Relaxed structures from a DFT study of gaseous HCl; name: hydrogen chloride

They can include metastable forms and fragments. An ion may have rearranged or come apart. Learned potentials proposed many of the starting structures.

The cation of ClH (1 Cl and 1 H atoms, charge +1, doublet), relaxed in ωB97X-D3(BJ):
2
pbc="F F F"
Cl 0.655 -0.01 -0.076
H -0.655 0.01 0.076

The anion of ClH (1 Cl and 1 H atoms, charge -1, doublet), relaxed in ωB97X-D3(BJ):
2
pbc="F F F"
Cl 1.01 -0.035 -0.098
H -1.01 0.035 0.098
